Relaxed structures from a DFT study of Pt-Al divacancy in Pt2Al3 (P-3m1)

They can include metastable forms and reference structures, such as a clean host or a free molecule. Learned potentials proposed many of the starting structures, and made any amorphous part.

A periodic cell (Al80Pt53), relaxed in r2SCAN:
133
Lattice="12.636 0 0 -6.318 10.9431 0 0 0 15.5747" pbc="T T T"
Al 6.318 3.645 0.008
Al -4.209 7.298 0.008
Al 4.209 7.298 0.008
Pt 4.205 2.449 0.864
Pt 8.432 2.449 0.864
Pt -2.117 6.066 0.863
Pt 2.116 6.066 0.863
Pt 6.318 6.08 0.864
Pt -4.229 9.725 0.864
Pt 0 9.728 0.86
Pt 4.23 9.726 0.863
Al 6.318 1.229 1.824
Al 4.219 4.868 1.833
Al 8.417 4.869 1.833
Al -2.117 8.505 1.824
Al 2.117 8.505 1.824
Al 6.318 8.503 1.833
Al 2.261 1.127 1.863
Al 10.374 1.126 1.863
Al 0 5.044 1.862
Al 4.233 2.448 3.367
Al 8.402 2.448 3.367
Al -2.13 6.09 3.367
Al 2.13 6.091 3.367
Al 6.318 6.08 3.364
Al -4.215 9.701 3.367
Al 0 9.728 3.353
Al 4.215 9.701 3.367
Pt 2.167 1.181 4.31
Pt 6.317 1.214 4.324
Pt 10.468 1.18 4.31
Pt 0 4.936 4.309
Pt 4.208 4.862 4.332
Pt 8.427 4.862 4.332
Pt -2.104 8.513 4.324
Pt 2.104 8.513 4.324
Pt 6.318 8.516 4.332
Al 0 0.06 5.055
Al -2.055 3.618 5.053
Al 2.054 3.618 5.054
Al 4.204 0.005 5.194
Al 8.431 0.005 5.195
Al 6.318 3.649 5.216
Al -4.213 7.296 5.216
Al 0 7.287 5.194
Al 4.212 7.295 5.216
Pt -0.001 2.433 6.027
Pt 4.211 2.443 6.063
Pt 8.425 2.442 6.063
Pt -2.115 6.074 6.063
Pt 2.114 6.074 6.063
Pt 6.318 6.08 6.063
Pt -4.222 9.723 6.063
Pt 0 9.728 6.051
Pt 4.222 9.723 6.063
Al 2.085 1.228 7.005
Al 6.318 1.224 7.019
Al 10.55 1.228 7.005
Al 0 4.84 7.005
Al 4.199 4.857 7.027
Al 8.437 4.856 7.027
Al -2.112 8.508 7.02
Al 2.112 8.508 7.019
Al 6.318 8.527 7.028
Al 0 2.432 8.531
Al 0 9.728 8.544
Al 4.203 2.43 8.551
Al 8.433 2.43 8.551
Al -2.1 6.073 8.551
Al 2.1 6.073 8.551
Al 6.318 6.08 8.551
Al -4.215 9.736 8.551
Al 4.215 9.736 8.551
Pt 2.1 1.22 9.518
Pt 6.318 1.216 9.516
Pt 10.536 1.22 9.517
Pt 0 4.856 9.517
Pt 4.21 4.863 9.525
Pt 8.425 4.863 9.525
Pt -2.106 8.512 9.516
Pt 2.106 8.512 9.516
Pt 6.318 8.513 9.526
Al 0 0.009 10.393
Al 4.207 0.003 10.38
Al 8.429 0.003 10.38
Al -2.099 3.644 10.392
Al 2.099 3.644 10.392
Al 6.318 3.645 10.38
Al -4.21 7.297 10.38
Al 0 7.291 10.38
Al 4.21 7.297 10.38
Pt 6.318 6.08 11.249
Pt 0 9.728 11.241
Pt 0 2.432 11.285
Pt 4.206 2.429 11.255
Pt 8.43 2.429 11.255
Pt -2.1 6.076 11.255
Pt 2.1 6.076 11.254
Pt -4.212 9.735 11.255
Pt 4.212 9.735 11.255
Al 2.092 1.224 12.247
Al 6.318 1.217 12.206
Al 10.544 1.224 12.246
Al 0 4.848 12.245
Al 4.213 4.865 12.216
Al 8.423 4.865 12.216
Al -2.107 8.511 12.206
Al 2.106 8.511 12.206
Al 6.318 8.511 12.217
Al 4.219 2.434 13.746
Al 8.418 2.434 13.745
Al -2.111 6.085 13.745
Al 2.111 6.085 13.745
Al 6.318 6.08 13.742
Al -4.21 9.722 13.746
Al 0 9.728 13.732
Al 4.21 9.721 13.746
Al 0 2.432 13.832
Pt 6.319 1.21 14.698
Pt 4.214 4.865 14.71
Pt 8.422 4.865 14.71
Pt -2.1 8.515 14.698
Pt 2.101 8.515 14.698
Pt 6.318 8.509 14.71
Pt 2.085 1.228 14.785
Pt 10.551 1.229 14.784
Pt 0 4.841 14.783
Al 0 0.028 15.471
Al -2.081 3.634 15.471
Al 2.082 3.635 15.47
Al 0 7.311 15.554
Al -2.093 10.937 15.555
Al 2.093 10.937 15.555

A periodic cell (Al80Pt53), relaxed in r2SCAN:
133
Lattice="12.636 0 0 -6.318 10.9431 0 0 0 15.5747" pbc="T T T"
Al 4.213 0 0.006
Al 8.44 0.004 0.038
Al -2.091 3.64 0.023
Al 6.323 3.638 0.019
Al -4.2 7.298 0.019
Al 0.005 7.281 0.038
Al 4.21 7.298 0.011
Pt 0.028 2.416 0.77
Pt 4.203 2.427 0.881
Pt 8.44 2.431 0.872
Pt -2.096 6.067 0.872
Pt 2.109 6.069 0.867
Pt 6.321 6.079 0.872
Pt -4.212 9.739 0.882
Pt 0.01 9.723 0.86
Pt 4.223 9.731 0.867
Al 6.327 1.216 1.829
Al 4.211 4.871 1.834
Al 8.433 4.859 1.843
Al -2.1 8.505 1.829
Al 2.119 8.505 1.835
Al 6.312 8.509 1.834
Al 2.017 1.269 1.879
Al 10.692 1.299 1.907
Al 0.01 4.684 1.907
Al 4.213 2.427 3.364
Al 8.437 2.395 3.362
Al -2.066 6.088 3.362
Al 2.08 6.069 3.357
Al 6.308 6.086 3.37
Al -4.207 9.73 3.364
Al 0.001 9.727 3.355
Al 4.209 9.756 3.357
Pt 6.286 1.203 4.318
Pt 4.184 4.849 4.324
Pt 8.435 4.858 4.331
Pt -2.11 8.547 4.318
Pt 2.104 8.513 4.326
Pt 6.317 8.544 4.324
Pt 10.488 1.17 4.37
Pt 0.019 4.924 4.37
Al -2.057 3.62 5.014
Al 8.419 0.006 5.182
Al 0.034 0.088 5.189
Al 2.047 3.575 5.189
Al 6.319 3.65 5.175
Al -0.007 7.297 5.182
Al 4.219 7.292 5.173
Al 8.423 7.295 5.175
Al 4.161 0.03 5.274
Pt 4.18 2.434 6.011
Pt -4.229 9.755 6.011
Pt -0.028 2.449 6.053
Pt 8.409 2.445 6.066
Pt -2.124 6.087 6.066
Pt 2.122 6.09 6.068
Pt 6.322 6.078 6.055
Pt -0.004 9.73 6.055
Pt 4.211 9.709 6.068
Al 2.071 1.237 6.938
Al 6.322 1.225 7.014
Al 10.521 1.217 7.023
Al -0.005 4.872 7.023
Al 4.205 4.872 7.018
Al 8.435 4.858 7.023
Al -2.111 8.504 7.014
Al 2.109 8.51 7.025
Al 6.308 8.514 7.018
Al 0.007 2.429 8.532
Al 4.192 2.424 8.524
Al 6.322 6.078 8.548
Al -4.215 9.75 8.524
Al -0.002 9.729 8.545
Al 8.423 2.436 8.553
Al -2.11 6.08 8.553
Al 2.106 6.08 8.552
Al 4.212 9.728 8.552
Pt 2.106 1.217 9.494
Pt 6.312 1.218 9.51
Pt 10.528 1.217 9.52
Pt -0.001 4.866 9.52
Pt 4.214 4.86 9.513
Pt 8.425 4.864 9.521
Pt -2.11 8.516 9.51
Pt 2.103 8.514 9.524
Pt 6.323 8.513 9.513
Al 0.003 0.004 10.372
Al 4.207 0.004 10.369
Al 8.423 0.003 10.378
Al -2.104 3.647 10.386
Al 2.105 3.644 10.372
Al 6.318 3.648 10.378
Al -4.212 7.296 10.378
Al -0.003 7.296 10.378
Al 4.216 7.294 10.375
Pt 0 2.433 11.244
Pt 4.215 2.434 11.241
Pt -4.212 9.724 11.241
Pt -0.003 9.73 11.25
Pt 8.421 2.431 11.252
Pt -2.106 6.083 11.252
Pt 2.11 6.08 11.251
Pt 6.318 6.08 11.251
Pt 4.215 9.725 11.251
Al 2.11 1.214 12.203
Al 6.317 1.217 12.216
Al 10.534 1.216 12.22
Al 0.002 4.862 12.22
Al 4.214 4.861 12.217
Al 8.426 4.863 12.221
Al -2.107 8.513 12.216
Al 2.107 8.511 12.217
Al 6.322 8.512 12.217
Al 0.008 2.428 13.744
Al 4.217 2.425 13.743
Al 2.106 6.082 13.748
Al 6.325 6.076 13.749
Al -4.203 9.728 13.743
Al 0.005 9.725 13.746
Al 4.21 9.727 13.748
Al 8.427 2.429 13.751
Al -2.101 6.08 13.751
Pt 2.136 1.199 14.691
Pt 6.321 1.213 14.713
Pt 10.519 1.206 14.708
Pt 0.004 4.88 14.708
Pt 4.221 4.858 14.71
Pt 8.427 4.863 14.713
Pt -2.101 8.511 14.713
Pt 2.108 8.511 14.709
Pt 6.328 8.507 14.71
Al 0.006 -0.001 15.569
Al 2.11 3.645 15.569

A periodic cell (Al80Pt53), relaxed in r2SCAN:
133
Lattice="12.636 0 0 -6.318 10.9431 0 0 0 15.5747" pbc="T T T"
Al -4.209 7.296 0.004
Al -0.17 2.334 0.604
Pt 4.232 2.448 0.881
Pt 8.389 2.43 0.874
Pt -2.105 6.097 0.861
Pt 2.13 6.087 0.881
Pt 6.308 6.073 0.889
Pt -4.195 9.718 0.861
Pt 0 9.726 0.868
Pt 4.193 9.696 0.874
Al 2.17 1.143 1.81
Al 10.367 1.121 1.825
Al 6.34 1.22 1.824
Al 8.478 4.835 1.805
Al 4.225 4.87 1.845
Al -0.03 4.953 1.811
Al -2.123 8.5 1.808
Al 2.121 8.527 1.824
Al 6.321 8.571 1.805
Al -0.019 2.421 3.322
Al -2.123 6.087 3.35
Al -4.213 9.708 3.35
Al 4.218 2.438 3.361
Al 8.409 2.45 3.361
Al 2.115 6.08 3.361
Al 6.336 6.089 3.356
Al -0.006 9.723 3.352
Al 4.221 9.704 3.361
Pt 2.086 1.224 4.295
Pt 6.314 1.213 4.331
Pt 10.534 1.218 4.306
Pt -0.002 4.842 4.295
Pt 4.215 4.865 4.34
Pt 8.425 4.866 4.327
Pt -2.106 8.51 4.326
Pt 2.102 8.508 4.331
Pt 6.321 8.51 4.327
Al 4.204 0.001 5.178
Al 8.424 -0.001 5.178
Al 2.106 3.647 5.183
Al 6.32 3.648 5.184
Al 10.526 3.645 5.192
Al -4.211 7.295 5.19
Al -0.002 7.287 5.178
Al 4.214 7.296 5.184
Al 6.314 10.94 5.192
Pt -0.002 2.43 6.047
Pt 4.206 2.427 6.055
Pt 8.426 2.428 6.055
Pt -2.101 6.074 6.051
Pt 2.1 6.075 6.055
Pt 6.32 6.08 6.064
Pt -4.213 9.734 6.051
Pt -0.003 9.725 6.061
Pt 4.21 9.73 6.055
Al 2.107 1.215 7.014
Al 6.317 1.213 7.023
Al 10.526 1.213 7.017
Al 0 4.864 7.014
Al 4.21 4.862 7.027
Al 8.426 4.861 7.025
Al -2.106 8.511 7.021
Al 2.103 8.511 7.023
Al 6.317 8.514 7.025
Al 0.002 2.432 8.536
Al 4.212 2.428 8.554
Al 8.423 2.43 8.556
Al -2.102 6.08 8.554
Al 2.103 6.08 8.554
Al 6.32 6.08 8.557
Al -4.209 9.729 8.554
Al -0.001 9.726 8.554
Al 4.211 9.726 8.556
Pt 2.11 1.214 9.512
Pt 6.317 1.221 9.52
Pt 10.528 1.214 9.515
Pt 0.002 4.867 9.512
Pt 4.214 4.864 9.519
Pt 8.426 4.864 9.522
Pt -2.109 8.509 9.52
Pt 2.111 8.507 9.52
Pt 6.319 8.512 9.522
Al 4.212 -0.001 10.403
Al 8.427 0.001 10.388
Al -2.108 3.649 10.373
Al 2.11 3.649 10.389
Al 6.321 3.647 10.396
Al -4.208 7.297 10.398
Al 0 7.294 10.403
Al 4.214 7.297 10.396
Al -6.317 10.94 10.373
Pt 0 2.431 11.201
Pt 0.004 9.729 11.237
Pt 4.206 2.43 11.257
Pt 8.434 2.432 11.265
Pt -2.101 6.069 11.263
Pt 2.102 6.074 11.257
Pt 6.324 6.082 11.254
Pt -4.218 9.736 11.263
Pt 4.218 9.735 11.265
Al 2.099 1.214 12.235
Al 6.34 1.23 12.222
Al 10.522 1.211 12.229
Al -0.004 4.857 12.235
Al 4.224 4.87 12.221
Al 8.427 4.857 12.234
Al -2.123 8.5 12.222
Al 2.13 8.523 12.222
Al 6.314 8.516 12.233
Al -0.034 2.412 13.641
Al -0.007 9.722 13.728
Al 4.193 2.412 13.755
Al 8.524 2.464 13.796
Al -2.102 6.005 13.783
Al 2.08 6.072 13.755
Al 6.367 6.107 13.763
Al -4.274 9.767 13.783
Al 4.29 9.796 13.796
Pt 6.298 1.202 14.693
Pt 4.242 4.88 14.698
Pt 8.423 4.866 14.723
Pt -2.09 8.52 14.683
Pt 2.085 8.5 14.693
Pt 6.32 8.508 14.723
Pt 10.587 1.248 14.753
Pt 2.029 1.266 14.77
Pt 0.005 4.77 14.77
Al 8.431 0.003 15.527
Al 2.163 3.68 15.453
Al 4.197 0.003 15.562
Al 6.33 3.648 15.553
Al -0.004 7.28 15.562
Al 4.219 7.304 15.553

A periodic cell (Al80Pt53), relaxed in r2SCAN:
133
Lattice="12.636 0 0 -6.318 10.9431 0 0 0 15.5747" pbc="T T T"
Al 0.002 0.009 0
Al 4.212 0.009 -0.001
Al 8.425 0.007 0.021
Al -2.096 3.65 0.023
Al 6.31 3.65 0.023
Al -4.211 7.306 0.014
Al 0.004 7.3 0.012
Al 4.21 7.3 0.012
Pt 0.017 2.432 0.903
Pt 4.197 2.432 0.904
Pt 8.425 2.442 0.863
Pt -2.103 6.087 0.871
Pt 2.107 6.082 0.875
Pt 6.317 6.087 0.871
Pt -4.21 9.741 0.884
Pt 0.003 9.731 0.859
Pt 4.212 9.731 0.859
Al 6.314 1.226 1.835
Al 10.537 1.226 1.835
Al 8.425 4.876 1.844
Al -2.095 8.511 1.834
Al 2.107 8.498 1.839
Al 6.31 8.511 1.835
Al 2.107 1.209 1.889
Al 0.004 4.876 1.851
Al 4.21 4.876 1.851
Al 8.426 2.423 3.361
Al 0.025 2.483 3.413
Al 4.193 2.483 3.413
Al 2.107 6.018 3.397
Al -2.073 6.086 3.379
Al 6.287 6.086 3.379
Al -4.211 9.697 3.372
Al 0.006 9.738 3.356
Al 4.209 9.737 3.356
Pt 6.317 1.208 4.313
Pt 10.534 1.207 4.313
Pt -0.003 4.869 4.34
Pt 4.216 4.869 4.34
Pt 8.425 4.875 4.328
Pt 2.107 8.533 4.317
Pt -2.104 8.552 4.322
Pt 6.319 8.552 4.323
Al 8.426 0.011 5.198
Al -2.11 3.664 5.174
Al 6.324 3.664 5.174
Al -4.211 7.303 5.182
Al 0 7.299 5.188
Al 4.214 7.299 5.187
Al 0.052 0.053 5.269
Al 4.164 0.053 5.27
Pt -0.016 2.437 6.039
Pt 4.23 2.437 6.039
Pt -4.21 9.749 6.027
Pt 8.425 2.443 6.064
Pt -2.121 6.101 6.071
Pt 2.107 6.096 6.056
Pt 6.335 6.101 6.071
Pt -0.003 9.737 6.058
Pt 4.218 9.737 6.058
Al 2.107 1.293 6.926
Al 6.302 1.235 7.015
Al 10.549 1.235 7.015
Al 0.065 4.843 6.995
Al 4.149 4.843 6.995
Al 8.425 4.883 7.034
Al -2.103 8.517 7.028
Al 2.107 8.488 7.011
Al 6.318 8.518 7.028
Al 0.024 2.44 8.535
Al 4.191 2.44 8.535
Al 2.107 6.086 8.547
Al 0.006 9.74 8.546
Al 4.208 9.74 8.546
Al -4.21 9.77 8.533
Al 8.425 2.438 8.553
Al -2.089 6.079 8.552
Al 6.303 6.08 8.552
Pt 2.107 1.228 9.501
Pt 6.315 1.228 9.515
Pt 10.536 1.228 9.515
Pt 0.005 4.87 9.514
Pt 4.21 4.87 9.514
Pt 8.425 4.869 9.525
Pt -2.105 8.524 9.521
Pt 2.107 8.521 9.518
Pt 6.319 8.524 9.521
Al 0.006 0.012 10.371
Al 4.209 0.012 10.371
Al 8.425 0.012 10.38
Al -2.102 3.656 10.379
Al 2.107 3.654 10.385
Al 6.316 3.657 10.379
Al -4.211 7.306 10.367
Al 0 7.303 10.377
Al 4.214 7.303 10.377
Pt 0.002 2.44 11.249
Pt 4.213 2.44 11.249
Pt -4.211 9.737 11.25
Pt 8.425 2.438 11.256
Pt -2.103 6.089 11.254
Pt 2.107 6.088 11.253
Pt 6.317 6.089 11.254
Pt 0.001 9.739 11.252
Pt 4.213 9.739 11.252
Al 2.107 1.224 12.216
Al 6.316 1.228 12.218
Al 10.535 1.228 12.218
Al 0.001 4.869 12.219
Al 4.213 4.869 12.219
Al 8.425 4.874 12.22
Al -2.109 8.52 12.217
Al 2.107 8.519 12.214
Al 6.323 8.52 12.217
Al -4.211 9.739 13.749
Al 0.001 9.736 13.745
Al 4.213 9.736 13.745
Al 0.005 2.437 13.754
Al 4.21 2.438 13.754
Al 8.425 2.443 13.75
Al -2.107 6.083 13.751
Al 2.107 6.085 13.75
Al 6.321 6.083 13.751
Pt 2.107 1.222 14.724
Pt 6.314 1.226 14.716
Pt 10.537 1.226 14.716
Pt 0.001 4.864 14.72
Pt 4.213 4.864 14.721
Pt 8.425 4.872 14.717
Pt -2.108 8.519 14.713
Pt 2.107 8.516 14.706
Pt 6.322 8.519 14.713
Al 2.107 3.652 15.57

A periodic cell (Al80Pt53), relaxed in r2SCAN:
133
Lattice="12.636 0 0 -6.318 10.9431 0 0 0 15.5747" pbc="T T T"
Al 6.329 3.625 0.044
Al -4.186 7.298 0.044
Al 4.211 7.297 0.029
Al -2.101 10.941 0.039
Al 8.446 0.002 0.054
Al 0.01 7.276 0.054
Pt 4.174 2.422 0.896
Pt 8.481 2.44 0.878
Pt -2.084 6.027 0.878
Pt 2.105 6.034 0.869
Pt 6.326 6.075 0.865
Pt 0.013 9.72 0.851
Pt -4.223 9.766 0.896
Pt 4.251 9.751 0.869
Al 6.352 1.218 1.815
Al 1.912 1.329 1.822
Al 4.205 4.878 1.831
Al 8.439 4.855 1.846
Al -2.09 8.482 1.815
Al 2.135 8.495 1.818
Al 6.302 8.511 1.831
Al 10.814 1.325 1.871
Al 0.048 4.563 1.871
Pt 0.19 2.322 3.174
Al 4.319 2.477 3.347
Al -4.197 9.612 3.347
Al 0.006 9.724 3.345
Al 8.444 2.391 3.358
Al -2.06 6.083 3.358
Al 2.078 6.089 3.357
Al 6.308 6.086 3.368
Al 4.191 9.748 3.356
Pt 6.3 1.197 4.31
Pt 4.175 4.849 4.327
Pt 8.435 4.858 4.333
Pt -2.098 8.537 4.31
Pt 2.1 8.515 4.307
Pt 6.313 8.552 4.327
Pt 10.476 1.178 4.377
Pt 0.006 4.93 4.377
Al 0.172 0.192 4.885
Al 2.027 3.403 4.884
Al -2.072 3.629 5.07
Al 8.424 0.001 5.19
Al 6.324 3.651 5.194
Al 0 7.296 5.19
Al 4.214 7.295 5.177
Al 8.424 7.289 5.194
Al 4.178 0.02 5.301
Pt 4.172 2.426 5.993
Pt 0.007 9.724 6.048
Pt -4.226 9.766 5.993
Pt -0.017 2.442 6.072
Pt 8.418 2.445 6.066
Pt -2.12 6.078 6.067
Pt 2.122 6.073 6.057
Pt 6.317 6.081 6.051
Pt 4.226 9.718 6.056
Al 2.07 1.238 6.942
Al 6.324 1.227 7.009
Al 10.559 1.203 7.023
Al 0.027 4.846 7.023
Al 4.185 4.852 7.006
Al 8.43 4.861 7.026
Al -2.112 8.501 7.009
Al 2.136 8.495 7.006
Al 6.315 8.541 7.006
Al 0.009 2.427 8.548
Al 4.193 2.421 8.515
Al 2.107 6.076 8.545
Al 6.316 6.081 8.54
Al 0.009 9.723 8.538
Al 4.216 9.729 8.544
Al -4.212 9.75 8.515
Al 8.436 2.426 8.551
Al -2.094 6.073 8.551
Pt 2.111 1.213 9.499
Pt 6.317 1.213 9.506
Pt 10.534 1.211 9.528
Pt 0.007 4.863 9.528
Pt 4.215 4.856 9.508
Pt 8.431 4.86 9.519
Pt -2.103 8.514 9.506
Pt 2.11 8.509 9.514
Pt 6.326 8.514 9.508
Al 0.009 0.004 10.386
Al 4.212 0.001 10.366
Al 8.428 -0.001 10.379
Al -2.096 3.642 10.392
Al 2.108 3.639 10.386
Al 6.323 3.642 10.371
Al -4.205 7.295 10.371
Al 0.003 7.293 10.379
Al 4.218 7.293 10.377
Pt 4.221 2.429 11.242
Pt 6.323 6.077 11.244
Pt -4.205 9.721 11.242
Pt 0.003 9.726 11.25
Pt 0.006 2.429 11.273
Pt 8.428 2.428 11.255
Pt -2.1 6.079 11.255
Pt 2.113 6.076 11.254
Pt 4.219 9.724 11.254
Al 2.108 1.216 12.218
Al 6.323 1.212 12.213
Al 10.547 1.22 12.24
Al 0.006 4.848 12.24
Al 4.22 4.857 12.216
Al 8.43 4.861 12.22
Al -2.099 8.51 12.213
Al 2.113 8.508 12.214
Al 6.329 8.508 12.216
Al 4.231 2.419 13.745
Al 6.329 6.074 13.744
Al -4.191 9.718 13.745
Al 0.012 9.721 13.744
Al 0.014 2.424 13.825
Al 8.42 2.424 13.753
Al -2.101 6.088 13.753
Al 2.117 6.085 13.75
Al 4.213 9.717 13.75
Pt 2.122 1.207 14.726
Pt 6.323 1.211 14.716
Pt 4.229 4.851 14.711
Pt 8.426 4.863 14.711
Pt -2.099 8.511 14.716
Pt 2.117 8.505 14.711
Pt 6.338 8.504 14.711
Pt 10.546 1.215 14.754
Pt 0.01 4.851 14.754
Al 0.016 0.037 15.462
Al -2.062 3.623 15.465
Al 2.083 3.616 15.462

A periodic cell (Al80Pt53), relaxed in r2SCAN:
133
Lattice="12.636 0 0 -6.318 10.9431 0 0 0 15.5747" pbc="T T T"
Al 6.304 3.64 0.004
Al -0.013 7.291 0.019
Al 4.198 7.295 0.014
Al 8.412 7.295 0.014
Al -2.115 10.93 0.026
Al 2.088 10.93 0.027
Pt 4.197 2.444 0.888
Pt 8.413 2.443 0.887
Pt -2.119 6.042 0.879
Pt 2.093 6.042 0.879
Pt 6.305 6.062 0.884
Pt -4.221 9.725 0.861
Pt -0.013 9.719 0.873
Pt 4.195 9.725 0.861
Al 2.073 1.167 1.788
Al 6.304 1.228 1.839
Al 10.537 1.167 1.788
Al -0.013 4.895 1.829
Al 4.203 4.857 1.846
Al 8.407 4.857 1.845
Al -2.151 8.508 1.822
Al 2.124 8.508 1.822
Al 6.305 8.576 1.804
Al -0.013 2.442 3.313
Al 4.193 2.425 3.366
Al 8.416 2.425 3.366
Al -2.128 6.084 3.367
Al 2.102 6.084 3.367
Al 6.305 6.096 3.363
Al -4.229 9.719 3.35
Al -0.013 9.718 3.357
Al 4.202 9.719 3.35
Pt 2.077 1.22 4.297
Pt 6.305 1.209 4.338
Pt 10.533 1.22 4.296
Pt -0.013 4.854 4.318
Pt 4.2 4.864 4.342
Pt 8.409 4.864 4.342
Pt -2.122 8.508 4.33
Pt 2.095 8.508 4.33
Pt 6.305 8.513 4.326
Al 4.19 0.001 5.178
Al 8.42 0.001 5.178
Al 12.623 0 5.207
Al 2.092 3.643 5.202
Al 6.305 3.644 5.18
Al 10.518 3.643 5.202
Al -0.013 7.289 5.188
Al 4.202 7.295 5.189
Al 8.408 7.295 5.189
Pt -0.013 2.429 6.052
Pt 4.193 2.426 6.06
Pt 8.417 2.426 6.06
Pt -2.116 6.076 6.063
Pt 2.09 6.076 6.063
Pt 6.305 6.078 6.069
Pt -4.226 9.73 6.055
Pt -0.013 9.723 6.059
Pt 4.199 9.73 6.055
Al 2.089 1.214 7.022
Al 6.305 1.208 7.026
Al 10.521 1.214 7.022
Al -0.013 4.856 7.027
Al 4.199 4.859 7.031
Al 8.411 4.859 7.031
Al -2.117 8.511 7.025
Al 2.091 8.511 7.025
Al 6.305 8.509 7.026
Al -0.013 2.427 8.56
Al 4.195 2.424 8.558
Al 8.415 2.424 8.558
Al -2.115 6.074 8.559
Al 2.089 6.074 8.559
Al 6.305 6.076 8.562
Al -4.225 9.726 8.557
Al -0.013 9.72 8.556
Al 4.199 9.726 8.557
Pt 2.092 1.212 9.526
Pt 6.305 1.214 9.52
Pt 10.518 1.212 9.526
Pt -0.013 4.858 9.526
Pt 4.199 4.856 9.524
Pt 8.411 4.856 9.524
Pt -2.122 8.505 9.522
Pt 2.095 8.505 9.522
Pt 6.305 8.507 9.523
Al 2.088 3.639 10.406
Al 6.305 3.639 10.396
Al 10.521 3.639 10.406
Al -0.013 7.289 10.409
Al 4.198 7.291 10.399
Al 8.411 7.291 10.399
Al -2.122 10.938 10.396
Al 2.096 10.938 10.395
Al 6.305 10.941 10.39
Pt -0.013 2.423 11.274
Pt 4.194 2.423 11.26
Pt 8.415 2.423 11.26
Pt -2.119 6.071 11.255
Pt 2.093 6.071 11.255
Pt 6.305 6.074 11.257
Pt -4.229 9.724 11.262
Pt -0.013 9.726 11.251
Pt 4.202 9.725 11.262
Al 2.07 1.212 12.24
Al 6.305 1.213 12.223
Al 10.54 1.212 12.24
Al -0.013 4.824 12.243
Al 4.204 4.854 12.23
Al 8.405 4.855 12.23
Al -2.135 8.516 12.224
Al 2.109 8.516 12.224
Al 6.305 8.509 12.229
Al -2.121 6.077 13.748
Al 2.094 6.077 13.748
Al -0.013 9.711 13.742
Al -0.014 2.359 13.85
Al 4.181 2.416 13.761
Al 8.428 2.416 13.761
Al 6.305 6.107 13.764
Al -4.289 9.752 13.781
Al 4.263 9.752 13.781
Pt 2.109 1.215 14.737
Pt 6.305 1.207 14.711
Pt 10.5 1.215 14.737
Pt -0.013 4.845 14.749
Pt 4.195 4.857 14.719
Pt 8.415 4.857 14.719
Pt -2.103 8.493 14.705
Pt 2.077 8.493 14.705
Pt 6.305 8.499 14.72
Al -2.07 3.598 15.507
Al 2.043 3.598 15.507
